Relaxed structures from a DFT study of Mn on Zn's site in ZnO (P63mc)

They can include metastable forms and reference structures, such as a clean host or a free molecule. Learned potentials proposed many of the starting structures, and made any amorphous part.

A periodic cell (MnO150Zn149, charge +2, net moment 3 μB), relaxed in r2SCAN:
300
Lattice="16.1778 0 0 -8.0889 14.0103 0 0 0 15.6339" pbc="T T T"
Zn -0.015 1.88 0.012
Zn 3.235 1.876 0.023
Zn 6.484 1.879 0.012
Zn 9.711 1.875 0
Zn 12.937 1.875 0
Zn 11.324 4.677 0
Zn -3.233 7.472 0.009
Zn 0.005 7.464 -0.001
Zn 6.464 7.464 -0.001
Zn 9.703 7.472 0.009
Zn -4.854 10.233 0.022
Zn -1.596 10.263 0.029
Zn 1.624 10.268 0
Zn 4.846 10.268 0
Zn 8.066 10.263 0.029
Zn -6.54 13.105 0.024
Zn -3.168 13.105 0.024
Zn 0.024 13.081 0.017
Zn 3.235 13.078 -0.001
Zn 6.446 13.082 0.017
O 0.006 1.86 1.98
O 3.235 1.855 1.986
O 6.464 1.86 1.98
O 9.704 1.87 1.974
O 12.944 1.87 1.974
O -1.617 4.674 1.97
O 1.619 4.662 1.972
O 4.851 4.662 1.972
O 8.087 4.674 1.971
O 11.324 4.68 1.974
O -3.24 7.49 1.978
O -0.003 7.473 1.973
O 3.235 7.468 1.968
O 6.472 7.473 1.973
O 9.71 7.49 1.978
O -4.854 10.304 1.959
O -1.624 10.277 1.991
O 1.614 10.274 1.974
O 4.856 10.274 1.974
O 8.094 10.277 1.991
O -6.454 13.064 1.961
O -3.254 13.064 1.961
O -0.009 13.075 1.985
O 3.235 13.076 1.973
O 6.479 13.075 1.985
Zn 1.616 0.934 2.627
Zn 4.854 0.934 2.627
Zn 8.092 0.938 2.613
Zn 11.324 0.936 2.602
Zn 14.555 0.938 2.613
Zn -0.003 3.738 2.606
Zn 3.235 3.735 2.612
Zn 6.472 3.738 2.606
Zn 9.707 3.74 2.601
Zn 12.941 3.74 2.601
Zn -1.62 6.541 2.606
Zn 1.618 6.534 2.599
Zn 4.852 6.534 2.599
Zn 8.09 6.541 2.606
Zn 11.324 6.542 2.611
Zn -3.238 9.346 2.629
Zn 0.004 9.336 2.612
Zn 3.235 9.335 2.599
Zn 6.465 9.336 2.612
Zn 9.708 9.346 2.629
Zn -1.616 12.142 2.627
Zn 1.62 12.14 2.607
Zn 4.85 12.14 2.607
Zn 8.086 12.142 2.627
Zn -4.854 12.148 2.663
O 1.619 0.925 4.598
O 4.851 0.925 4.598
O 8.086 0.934 4.588
O 11.324 0.935 4.577
O 14.562 0.934 4.588
O -0.001 3.733 4.582
O 3.235 3.727 4.588
O 6.471 3.733 4.582
O 9.706 3.739 4.577
O 12.941 3.739 4.577
O -1.623 6.543 4.582
O 1.616 6.534 4.576
O 4.854 6.534 4.576
O 8.092 6.543 4.582
O 11.324 6.546 4.586
O -0.005 9.341 4.588
O 3.235 9.338 4.575
O 6.475 9.341 4.588
O -3.245 9.351 4.6
O 9.715 9.351 4.6
O -4.854 12.145 4.623
O -1.627 12.145 4.598
O 1.615 12.142 4.582
O 4.855 12.142 4.582
O 8.096 12.145 4.598
Zn -0.003 1.871 5.217
Zn 3.235 1.867 5.227
Zn 6.473 1.871 5.217
Zn 9.709 1.872 5.204
Zn 12.939 1.872 5.204
Zn -1.62 4.672 5.205
Zn 1.617 4.67 5.207
Zn 4.853 4.67 5.207
Zn 8.089 4.672 5.205
Zn 11.324 4.672 5.204
Zn -3.235 7.473 5.216
Zn 0.002 7.468 5.206
Zn 3.235 7.469 5.201
Zn 6.468 7.468 5.206
Zn 9.705 7.473 5.216
Zn -1.615 10.273 5.223
Zn 1.621 10.272 5.205
Zn 4.849 10.272 5.205
Zn 8.084 10.273 5.223
Zn -6.478 13.08 5.25
Zn -3.23 13.08 5.25
Zn 0.005 13.078 5.213
Zn 3.235 13.079 5.204
Zn 6.465 13.078 5.213
Zn -4.854 10.274 5.255
O 0.001 1.867 7.199
O 3.235 1.86 7.212
O 6.469 1.867 7.199
O 9.707 1.871 7.183
O 12.94 1.872 7.183
O -1.62 4.672 7.185
O 1.617 4.665 7.186
O 4.853 4.665 7.187
O 8.089 4.672 7.185
O 11.324 4.675 7.183
O -3.236 7.479 7.199
O 0 7.468 7.185
O 3.235 7.468 7.18
O 6.47 7.468 7.185
O 9.706 7.479 7.199
O -4.854 10.281 7.242
O -1.618 10.274 7.207
O 1.619 10.273 7.184
O 4.851 10.273 7.184
O 8.088 10.274 7.207
O -6.475 13.077 7.235
O -3.233 13.077 7.235
O 0.001 13.076 7.195
O 3.235 13.079 7.183
O 6.469 13.076 7.194
Zn 1.61 0.947 7.831
Zn 4.86 0.947 7.831
Zn 8.097 0.938 7.808
Zn 11.324 0.936 7.806
Zn 14.55 0.938 7.808
Zn -0.004 3.742 7.809
Zn 3.235 3.742 7.811
Zn 6.474 3.742 7.809
Zn 9.708 3.738 7.807
Zn 12.939 3.738 7.807
Zn -1.615 6.535 7.81
Zn 1.62 6.535 7.806
Zn 4.85 6.535 7.806
Zn 8.085 6.535 7.81
Zn 11.324 6.535 7.811
Zn -3.224 9.334 7.827
Zn 0.012 9.332 7.807
Zn 3.235 9.334 7.806
Zn 6.458 9.332 7.807
Zn 9.694 9.334 7.827
Zn -1.599 12.139 7.822
Zn 1.625 12.139 7.806
Zn 4.845 12.139 7.806
Zn 8.069 12.139 7.822
Zn -4.854 12.153 7.831
O 1.611 0.926 9.833
O 4.858 0.926 9.834
O 8.094 0.935 9.792
O 11.324 0.934 9.787
O 14.554 0.935 9.791
O -0.003 3.736 9.793
O 3.235 3.727 9.796
O 6.473 3.736 9.793
O 9.707 3.741 9.788
O 12.94 3.741 9.788
O -1.62 6.543 9.794
O 1.619 6.53 9.787
O 4.851 6.53 9.787
O 8.09 6.543 9.794
O 11.324 6.545 9.795
O 0.007 9.332 9.79
O 3.235 9.331 9.786
O 6.463 9.333 9.79
O -3.239 9.353 9.831
O 9.709 9.353 9.831
O -1.608 12.14 9.821
O 1.622 12.136 9.788
O 4.848 12.136 9.788
O 8.078 12.14 9.821
O -4.854 12.165 9.858
Zn -4.854 10.276 10.347
Zn -0.024 1.88 10.413
Zn 3.235 1.878 10.418
Zn 6.493 1.88 10.413
Zn 9.714 1.875 10.412
Zn 12.933 1.875 10.412
Zn -1.623 4.672 10.411
Zn 1.616 4.669 10.413
Zn 4.854 4.669 10.413
Zn 8.092 4.672 10.411
Zn 11.324 4.67 10.412
Zn -3.234 7.46 10.413
Zn 0.008 7.463 10.412
Zn 3.235 7.466 10.413
Zn 6.462 7.463 10.412
Zn 9.704 7.46 10.413
Zn -1.589 10.262 10.415
Zn 1.627 10.269 10.412
Zn 4.843 10.269 10.412
Zn 8.058 10.262 10.415
Zn -6.508 13.081 10.377
Zn -3.2 13.08 10.376
Zn 0.028 13.085 10.412
Zn 3.235 13.08 10.409
Zn 6.441 13.085 10.412
O -0.002 1.846 12.399
O 3.235 1.819 12.406
O 6.472 1.846 12.399
O 9.709 1.877 12.392
O 12.938 1.877 12.392
O 1.617 4.647 12.394
O 4.853 4.647 12.394
O -1.624 4.676 12.393
O 8.094 4.676 12.393
O 11.324 4.686 12.393
O -3.254 7.511 12.4
O -0.003 7.462 12.393
O 3.235 7.46 12.393
O 6.473 7.462 12.393
O 9.724 7.511 12.4
O -1.609 10.272 12.399
O 1.619 10.274 12.393
O 4.851 10.274 12.393
O 8.079 10.273 12.399
O 0.008 13.084 12.396
O 3.235 13.085 12.39
O 6.461 13.084 12.396
O -4.854 10.48 12.468
O -6.434 12.971 12.483
O -3.274 12.97 12.483
Zn 8.113 0.941 13.035
Zn 11.324 0.94 13.024
Zn 14.535 0.941 13.035
Zn 1.596 0.98 13.049
Zn 4.873 0.979 13.049
Zn -0.012 3.739 13.021
Zn 3.235 3.729 13.022
Zn 6.482 3.739 13.021
Zn 9.712 3.742 13.025
Zn 12.935 3.742 13.025
Zn -1.624 6.54 13.02
Zn 1.619 6.523 13.019
Zn 4.851 6.523 13.019
Zn 8.093 6.54 13.02
Zn 11.324 6.536 13.035
Zn -3.179 9.333 13.046
Zn 0.027 9.319 13.026
Zn 3.235 9.328 13.02
Zn 6.443 9.319 13.026
Zn 9.649 9.333 13.046
Zn 1.636 12.138 13.024
Zn 4.833 12.138 13.024
Mn -4.854 12.193 12.989
Zn -1.52 12.103 13.058
Zn 7.99 12.103 13.058
O -4.854 12.176 14.775
O 1.62 0.924 15.003
O 4.849 0.923 15.003
O 8.086 0.931 15.007
O 11.324 0.934 15
O 14.561 0.931 15.007
O -0.002 3.732 14.996
O 3.235 3.72 14.996
O 6.472 3.732 14.996
O 9.707 3.742 15.001
O 12.94 3.742 15.001
O -1.626 6.549 14.996
O 1.616 6.53 14.995
O 4.854 6.53 14.995
O 8.095 6.549 14.996
O 11.324 6.556 15.006
O -0.002 9.338 15
O 3.235 9.334 14.997
O 6.472 9.338 15
O -3.243 9.369 14.999
O 9.712 9.369 14.998
O -1.614 12.135 15.013
O 1.617 12.138 15
O 4.853 12.138 14.999
O 8.084 12.135 15.013
Zn -1.619 4.676 15.629
Zn 1.618 4.666 15.631
Zn 4.852 4.666 15.631
Zn 8.089 4.676 15.629
Zn 3.235 7.465 15.627

A periodic cell (MnO150Zn149, charge +1, net moment 4 μB), relaxed in r2SCAN:
300
Lattice="16.1778 0 0 -8.0889 14.0103 0 0 0 15.6339" pbc="T T T"
Zn -0.042 1.899 0.031
Zn 3.276 1.899 0.031
Zn 6.489 1.876 0.016
Zn 9.706 1.872 0.002
Zn 12.923 1.876 0.016
Zn -1.634 4.686 0.012
Zn 1.617 4.673 0.015
Zn 4.868 4.686 0.012
Zn 8.094 4.681 0.002
Zn 11.318 4.681 0.002
Zn 0 7.468 -0.001
Zn 3.235 7.468 -0.001
Zn -3.228 13.071 0.01
Zn 0.002 13.073 0
Zn 3.232 13.073 0
Zn 6.463 13.071 0.01
O 0.001 1.873 1.987
O 3.233 1.873 1.987
O 6.471 1.873 1.988
O 9.706 1.871 1.978
O 12.941 1.873 1.988
O -1.619 4.673 1.985
O 1.617 4.666 1.986
O 4.853 4.673 1.985
O 8.089 4.677 1.978
O 11.323 4.677 1.978
O -3.238 7.482 1.972
O 0 7.468 1.976
O 3.234 7.468 1.976
O 6.472 7.482 1.972
O 9.706 7.485 1.972
O -4.857 10.298 1.965
O -1.619 10.276 1.972
O 1.617 10.272 1.973
O 4.853 10.276 1.972
O 8.092 10.298 1.965
O -6.472 13.113 1.953
O -3.239 13.082 1.981
O -0.001 13.078 1.976
O 3.236 13.078 1.976
O 6.473 13.082 1.981
Zn 4.859 0.937 2.619
Zn 8.092 0.933 2.609
Zn 11.32 0.933 2.609
Zn 14.553 0.937 2.619
Zn 1.617 0.954 2.64
Zn -0.004 3.747 2.626
Zn 3.239 3.747 2.626
Zn 6.475 3.743 2.615
Zn 9.706 3.74 2.605
Zn 12.937 3.743 2.615
Zn -1.623 6.546 2.608
Zn 1.617 6.539 2.613
Zn 4.857 6.546 2.608
Zn 8.09 6.547 2.601
Zn 11.322 6.547 2.601
Zn -0.001 9.339 2.601
Zn 3.235 9.339 2.601
Zn -3.242 9.351 2.598
Zn 6.477 9.351 2.598
Zn 9.706 9.352 2.596
Zn -1.617 12.142 2.605
Zn 1.617 12.139 2.601
Zn 4.851 12.142 2.605
Zn -4.861 12.158 2.609
Zn 8.096 12.158 2.609
O 1.617 0.941 4.608
O 4.851 0.937 4.594
O 8.088 0.933 4.586
O 11.324 0.933 4.586
O 14.561 0.937 4.594
O 0 3.736 4.6
O 3.235 3.736 4.6
O 6.47 3.738 4.591
O 9.706 3.738 4.582
O 12.942 3.738 4.591
O -1.62 6.538 4.586
O 1.617 6.531 4.59
O 4.854 6.538 4.586
O 8.089 6.542 4.579
O 11.323 6.542 4.579
O -3.239 9.344 4.576
O -0.001 9.336 4.579
O 3.235 9.336 4.579
O 6.473 9.344 4.576
O 9.706 9.347 4.573
O -1.62 12.142 4.582
O 1.617 12.139 4.578
O 4.854 12.142 4.582
O -4.86 12.152 4.584
O 8.095 12.152 4.584
Zn -0.007 1.872 5.233
Zn 3.241 1.872 5.233
Zn 6.475 1.87 5.215
Zn 9.706 1.87 5.209
Zn 12.937 1.87 5.215
Zn -1.621 4.674 5.221
Zn 1.617 4.669 5.231
Zn 4.855 4.674 5.221
Zn 8.091 4.675 5.209
Zn 11.321 4.675 5.209
Zn -3.238 7.476 5.206
Zn -0.001 7.471 5.211
Zn 3.235 7.471 5.211
Zn 6.472 7.476 5.206
Zn 9.706 7.478 5.203
Zn -4.854 10.277 5.203
Zn -1.618 10.271 5.205
Zn 1.617 10.271 5.205
Zn 4.852 10.271 5.205
Zn 8.089 10.277 5.203
Zn -6.472 13.081 5.231
Zn -3.233 13.076 5.211
Zn 0.002 13.074 5.207
Zn 3.233 13.074 5.207
Zn 6.467 13.076 5.211
O -0.005 1.864 7.215
O 3.239 1.864 7.215
O 6.473 1.866 7.195
O 9.706 1.868 7.188
O 12.939 1.866 7.195
O -1.616 4.665 7.202
O 1.617 4.657 7.214
O 4.85 4.665 7.202
O 8.089 4.671 7.187
O 11.323 4.671 7.188
O -3.236 7.47 7.185
O 0.001 7.464 7.191
O 3.233 7.464 7.191
O 6.47 7.47 7.185
O 9.706 7.473 7.182
O -4.853 10.273 7.183
O -1.617 10.268 7.184
O 1.617 10.268 7.184
O 4.851 10.268 7.184
O 8.087 10.273 7.183
O -6.472 13.08 7.214
O -3.231 13.075 7.191
O 0.002 13.072 7.186
O 3.232 13.072 7.186
O 6.465 13.075 7.191
Zn 1.617 0.941 7.826
Zn 4.865 0.928 7.82
Zn 8.093 0.928 7.812
Zn 11.319 0.928 7.812
Zn 14.547 0.928 7.82
Zn -0.006 3.734 7.837
Zn 3.24 3.734 7.837
Zn 6.477 3.736 7.815
Zn 9.706 3.736 7.812
Zn 12.935 3.736 7.815
Zn -1.621 6.538 7.815
Zn 1.617 6.535 7.819
Zn 4.855 6.538 7.815
Zn 8.09 6.539 7.81
Zn 11.322 6.539 7.81
Zn -3.235 9.337 7.809
Zn 0.001 9.334 7.811
Zn 3.233 9.334 7.811
Zn 6.469 9.337 7.809
Zn 9.706 9.338 7.807
Zn -4.844 12.135 7.805
Zn -1.61 12.134 7.809
Zn 1.617 12.134 7.811
Zn 4.844 12.134 7.809
Zn 8.078 12.135 7.805
O 1.617 0.947 9.828
O 4.863 0.926 9.809
O 8.093 0.924 9.792
O 11.319 0.924 9.792
O 14.549 0.926 9.809
O -0.007 3.712 9.831
O 3.241 3.712 9.831
O 6.476 3.732 9.796
O 9.706 3.734 9.792
O 12.936 3.732 9.796
O -1.62 6.53 9.797
O 1.617 6.516 9.802
O 4.854 6.53 9.797
O 8.089 6.538 9.79
O 11.323 6.538 9.79
O -3.235 9.336 9.79
O 0.002 9.325 9.791
O 3.232 9.325 9.791
O 6.47 9.336 9.79
O 9.706 9.342 9.788
O -4.844 12.139 9.791
O -1.609 12.13 9.789
O 1.617 12.129 9.791
O 4.844 12.13 9.789
O 8.078 12.139 9.791
Zn -6.472 13.059 10.345
Zn -0.026 1.85 10.417
Zn 3.26 1.85 10.417
Zn 6.489 1.867 10.418
Zn 9.706 1.867 10.415
Zn 12.923 1.867 10.418
Zn -1.632 4.669 10.421
Zn 1.617 4.658 10.428
Zn 4.866 4.669 10.421
Zn 8.093 4.672 10.417
Zn 11.319 4.672 10.417
Zn -3.237 7.469 10.417
Zn 0 7.462 10.42
Zn 3.234 7.462 10.42
Zn 6.472 7.469 10.417
Zn 9.706 7.471 10.414
Zn -4.851 10.264 10.41
Zn -1.612 10.262 10.415
Zn 1.617 10.263 10.418
Zn 4.846 10.262 10.415
Zn 8.085 10.264 10.41
Zn -3.217 13.061 10.414
Zn 0.006 13.068 10.418
Zn 3.228 13.068 10.418
Zn 6.451 13.061 10.414
O -6.472 13.176 12.348
O 6.487 1.87 12.399
O 9.706 1.873 12.395
O 12.925 1.87 12.399
O -1.618 4.648 12.404
O 1.617 4.61 12.414
O 4.853 4.648 12.404
O 8.091 4.676 12.397
O 11.321 4.676 12.397
O 0.003 7.445 12.399
O 3.231 7.445 12.399
O -3.238 7.474 12.397
O 6.472 7.474 12.397
O 9.706 7.483 12.394
O -4.863 10.299 12.393
O -1.615 10.258 12.394
O 1.617 10.258 12.397
O 4.85 10.258 12.394
O 8.098 10.299 12.393
O -3.224 13.064 12.395
O 0.002 13.07 12.398
O 3.232 13.07 12.398
O 6.458 13.064 12.395
O -0.016 1.776 12.469
O 3.25 1.776 12.469
Zn 8.106 0.925 13.028
Zn 11.306 0.925 13.028
Mn 1.617 0.979 13.002
Zn -0.022 3.736 13.049
Zn 3.257 3.736 13.049
Zn 6.488 3.737 13.035
Zn 9.706 3.739 13.027
Zn 12.923 3.737 13.035
Zn -1.626 6.532 13.026
Zn 1.617 6.509 13.026
Zn 4.86 6.532 13.026
Zn 8.093 6.543 13.026
Zn 11.319 6.543 13.026
Zn -3.243 9.343 13.021
Zn 0.002 9.318 13.023
Zn 3.232 9.318 13.023
Zn 6.477 9.343 13.021
Zn 9.706 9.343 13.024
Zn -1.602 12.118 13.026
Zn 1.617 12.126 13.024
Zn 4.836 12.118 13.026
Zn -4.848 12.155 13.006
Zn 8.082 12.155 13.006
Zn 4.941 0.891 13.061
Zn 14.471 0.891 13.061
O 1.617 1.038 14.922
O 4.86 0.937 15.024
O 8.09 0.932 15.005
O 11.322 0.932 15.005
O 14.552 0.937 15.024
O -0.009 3.746 15.012
O 3.243 3.746 15.012
O 6.474 3.739 15.01
O 9.706 3.739 15.004
O 12.938 3.739 15.01
O -1.626 6.544 15.002
O 1.617 6.529 15.002
O 4.86 6.544 15.002
O 8.091 6.548 15.003
O 11.321 6.548 15.003
O -0.002 9.334 15
O 3.236 9.334 15
O -3.248 9.359 14.998
O 6.482 9.359 14.998
O 9.706 9.362 14.999
O -1.621 12.142 15.002
O 1.617 12.137 15.002
O 4.855 12.142 15.002
O -4.872 12.187 14.98
O 8.106 12.187 14.98
Zn -3.242 7.488 15.629
Zn 6.476 7.488 15.629
Zn 9.706 7.49 15.629
Zn -4.858 10.304 15.623
Zn -1.616 10.27 15.63
Zn 1.617 10.268 15.629
Zn 4.85 10.27 15.63
Zn 8.092 10.304 15.623
Zn -6.472 13.12 15.628

A periodic cell (MnO150Zn149, net moment 5 μB), relaxed in r2SCAN:
300
Lattice="16.1778 0 0 -8.0889 14.0103 0 0 0 15.6339" pbc="T T T"
Zn -0.002 1.87 -0.001
Zn 3.235 1.867 -0.001
Zn 6.472 1.87 -0.001
Zn -1.619 4.67 -0.001
Zn 1.618 4.671 -0.001
Zn 4.852 4.671 -0.001
Zn 8.089 4.67 -0.001
Zn -3.236 7.47 -0.001
Zn 0 7.473 -0.001
Zn 3.235 7.472 -0.001
Zn 6.47 7.473 -0.001
Zn 9.705 7.47 -0.001
Zn -4.854 10.264 0.016
Zn -1.619 10.275 -0.001
Zn 1.617 10.274 -0.001
Zn 4.853 10.274 -0.001
Zn 8.089 10.275 -0.001
Zn -6.48 13.081 0.016
Zn -3.228 13.081 0.016
Zn 0.001 13.077 -0.001
Zn 3.235 13.077 -0.001
Zn 6.468 13.077 -0.001
O -0.001 1.869 1.977
O 3.235 1.868 1.978
O 6.471 1.869 1.977
O 9.706 1.868 1.976
O 12.941 1.868 1.976
O -1.619 4.67 1.977
O 1.617 4.671 1.977
O 4.853 4.671 1.977
O 8.089 4.67 1.977
O 11.324 4.67 1.976
O -3.236 7.472 1.978
O 0 7.472 1.977
O 3.235 7.472 1.977
O 6.47 7.472 1.977
O 9.705 7.472 1.977
O -4.854 10.269 1.991
O -1.618 10.274 1.978
O 1.618 10.274 1.977
O 4.852 10.274 1.977
O 8.088 10.274 1.978
O -6.476 13.079 1.991
O -3.232 13.079 1.991
O 0 13.076 1.977
O 3.235 13.077 1.977
O 6.469 13.076 1.977
Zn 1.616 0.938 2.61
Zn 4.853 0.938 2.61
Zn 8.089 0.934 2.603
Zn 11.324 0.935 2.604
Zn 14.559 0.934 2.603
Zn -0.001 3.737 2.604
Zn 3.235 3.737 2.604
Zn 6.47 3.737 2.604
Zn 9.706 3.736 2.604
Zn 12.941 3.736 2.604
Zn -1.618 6.538 2.604
Zn 1.617 6.538 2.605
Zn 4.852 6.538 2.605
Zn 8.087 6.538 2.604
Zn 11.324 6.538 2.603
Zn -3.233 9.338 2.61
Zn 0 9.34 2.604
Zn 3.235 9.34 2.605
Zn 6.47 9.34 2.604
Zn 9.703 9.338 2.61
Zn -4.854 12.142 2.604
Zn -1.615 12.141 2.61
Zn 1.618 12.142 2.604
Zn 4.852 12.142 2.604
Zn 8.085 12.141 2.61
O 1.617 0.935 4.587
O 4.853 0.935 4.587
O 8.089 0.935 4.581
O 11.324 0.934 4.582
O 14.558 0.935 4.581
O -0.001 3.737 4.582
O 3.235 3.738 4.582
O 6.47 3.737 4.582
O 9.706 3.736 4.582
O 12.941 3.736 4.582
O -1.618 6.538 4.582
O 1.617 6.538 4.583
O 4.852 6.538 4.583
O 8.087 6.538 4.582
O 11.324 6.537 4.581
O -3.235 9.339 4.587
O 0.001 9.34 4.582
O 3.235 9.34 4.583
O 6.469 9.34 4.582
O 9.705 9.339 4.587
O -4.854 12.142 4.585
O -1.617 12.142 4.587
O 1.618 12.142 4.582
O 4.852 12.142 4.582
O 8.087 12.142 4.587
Zn -0.003 1.869 5.209
Zn 3.235 1.871 5.21
Zn 6.473 1.869 5.209
Zn 9.706 1.868 5.209
Zn 12.941 1.868 5.209
Zn -1.619 4.67 5.209
Zn 1.617 4.671 5.21
Zn 4.853 4.671 5.21
Zn 8.088 4.67 5.209
Zn 11.324 4.67 5.209
Zn -3.236 7.47 5.209
Zn 0 7.472 5.21
Zn 3.235 7.472 5.21
Zn 6.47 7.472 5.21
Zn 9.706 7.47 5.209
Zn -4.854 10.275 5.211
Zn -1.616 10.273 5.21
Zn 1.617 10.274 5.21
Zn 4.852 10.274 5.21
Zn 8.086 10.273 5.21
Zn -6.471 13.076 5.211
Zn -3.237 13.076 5.211
Zn 0.001 13.078 5.209
Zn 3.235 13.077 5.209
Zn 6.468 13.078 5.209
O -0.003 1.869 7.187
O 3.235 1.871 7.187
O 6.473 1.869 7.187
O 9.706 1.869 7.187
O 12.941 1.868 7.187
O -1.619 4.67 7.187
O 1.617 4.671 7.188
O 4.853 4.671 7.188
O 8.088 4.67 7.187
O 11.324 4.67 7.187
O -3.236 7.47 7.187
O 0 7.472 7.188
O 3.235 7.472 7.188
O 6.47 7.472 7.188
O 9.706 7.47 7.187
O -4.854 10.275 7.191
O -1.616 10.273 7.187
O 1.617 10.274 7.188
O 4.852 10.274 7.188
O 8.086 10.273 7.187
O -6.471 13.076 7.191
O -3.237 13.076 7.191
O 0.002 13.078 7.187
O 3.235 13.077 7.187
O 6.468 13.078 7.187
Zn 1.617 0.937 7.81
Zn 4.853 0.937 7.81
Zn 8.089 0.935 7.815
Zn 11.324 0.934 7.815
Zn 14.558 0.935 7.815
Zn -0.001 3.737 7.815
Zn 3.235 3.738 7.817
Zn 6.471 3.737 7.815
Zn 9.706 3.736 7.815
Zn 12.942 3.736 7.815
Zn -1.618 6.538 7.815
Zn 1.617 6.538 7.816
Zn 4.853 6.538 7.816
Zn 8.088 6.538 7.815
Zn 11.324 6.537 7.815
Zn -3.234 9.338 7.81
Zn 0.001 9.34 7.817
Zn 3.235 9.34 7.816
Zn 6.469 9.34 7.817
Zn 9.704 9.338 7.81
Zn -4.854 12.142 7.82
Zn -1.616 12.141 7.81
Zn 1.618 12.142 7.815
Zn 4.852 12.142 7.815
Zn 8.085 12.141 7.81
O 1.617 0.942 9.787
O 4.853 0.942 9.787
O 8.089 0.934 9.793
O 11.324 0.934 9.793
O 14.559 0.934 9.793
O -0.001 3.738 9.792
O 3.235 3.738 9.795
O 6.47 3.738 9.792
O 9.706 3.736 9.793
O 12.941 3.736 9.793
O -1.617 6.537 9.792
O 1.617 6.538 9.794
O 4.852 6.538 9.794
O 8.087 6.537 9.792
O 11.324 6.538 9.793
O -3.23 9.336 9.787
O 0.001 9.339 9.795
O 3.235 9.34 9.794
O 6.469 9.339 9.795
O 9.7 9.336 9.787
O -4.854 12.142 9.803
O -1.612 12.139 9.787
O 1.619 12.141 9.792
O 4.851 12.141 9.792
O 8.082 12.139 9.787
Zn -0.002 1.87 10.42
Zn 3.235 1.869 10.42
Zn 6.472 1.87 10.42
Zn 9.706 1.868 10.421
Zn 12.941 1.868 10.421
Zn -1.619 4.67 10.42
Zn 1.617 4.671 10.421
Zn 4.853 4.671 10.421
Zn 8.089 4.67 10.42
Zn 11.324 4.67 10.421
Zn -3.235 7.47 10.42
Zn -0.001 7.472 10.421
Zn 3.235 7.472 10.42
Zn 6.47 7.472 10.421
Zn 9.705 7.47 10.42
Zn -4.854 10.261 10.405
Zn -1.618 10.274 10.42
Zn 1.618 10.275 10.421
Zn 4.852 10.275 10.421
Zn 8.087 10.274 10.42
Zn -6.483 13.083 10.405
Zn -3.225 13.083 10.405
Zn 0.002 13.077 10.42
Zn 3.235 13.077 10.42
Zn 6.468 13.076 10.42
O -0.009 1.879 12.398
O 3.235 1.868 12.4
O 6.479 1.879 12.398
O 9.708 1.869 12.399
O 12.94 1.869 12.399
O -1.619 4.67 12.398
O 1.618 4.671 12.4
O 4.852 4.671 12.4
O 8.089 4.67 12.398
O 11.324 4.668 12.399
O -3.231 7.459 12.398
O 0.001 7.472 12.4
O 3.235 7.472 12.399
O 6.469 7.472 12.4
O 9.701 7.459 12.398
O -4.854 10.214 12.378
O -1.618 10.274 12.4
O 1.618 10.273 12.4
O 4.852 10.273 12.4
O 8.088 10.274 12.4
O -6.524 13.106 12.378
O -3.184 13.106 12.378
O 0.013 13.079 12.398
O 3.235 13.078 12.398
O 6.457 13.079 12.398
Zn 1.607 0.949 13.027
Zn 4.863 0.949 13.027
Zn 8.09 0.935 13.025
Zn 11.324 0.934 13.026
Zn 14.557 0.935 13.025
Zn -0.002 3.742 13.028
Zn 3.235 3.738 13.027
Zn 6.472 3.742 13.028
Zn 9.706 3.736 13.026
Zn 12.941 3.736 13.026
Zn -1.614 6.534 13.028
Zn 1.618 6.539 13.027
Zn 4.852 6.539 13.027
Zn 8.084 6.534 13.028
Zn 11.324 6.536 13.025
Zn -3.228 9.324 13.027
Zn 0 9.34 13.027
Zn 3.235 9.339 13.027
Zn 6.469 9.34 13.027
Zn 9.698 9.324 13.027
Mn -4.854 12.142 13.023
Zn -1.6 12.144 13.027
Zn 1.623 12.141 13.028
Zn 4.847 12.14 13.028
Zn 8.07 12.144 13.027
O 1.616 0.934 15.006
O 4.854 0.934 15.006
O 8.088 0.934 15.005
O 11.324 0.934 15.005
O 14.559 0.934 15.005
O 0 3.737 15.007
O 3.235 3.735 15.005
O 6.47 3.737 15.007
O 9.706 3.736 15.005
O 12.942 3.736 15.005
O -1.617 6.538 15.007
O 1.617 6.539 15.005
O 4.852 6.539 15.005
O 8.087 6.538 15.007
O 11.324 6.538 15.005
O -3.237 9.339 15.006
O -0.001 9.341 15.005
O 3.235 9.34 15.005
O 6.471 9.341 15.005
O 9.707 9.339 15.006
O -1.618 12.143 15.006
O 1.618 12.142 15.007
O 4.852 12.142 15.007
O 8.088 12.143 15.006
O -4.854 12.142 15.064
Zn 9.706 1.868 15.631
Zn 12.941 1.868 15.631
Zn 11.324 4.67 15.631
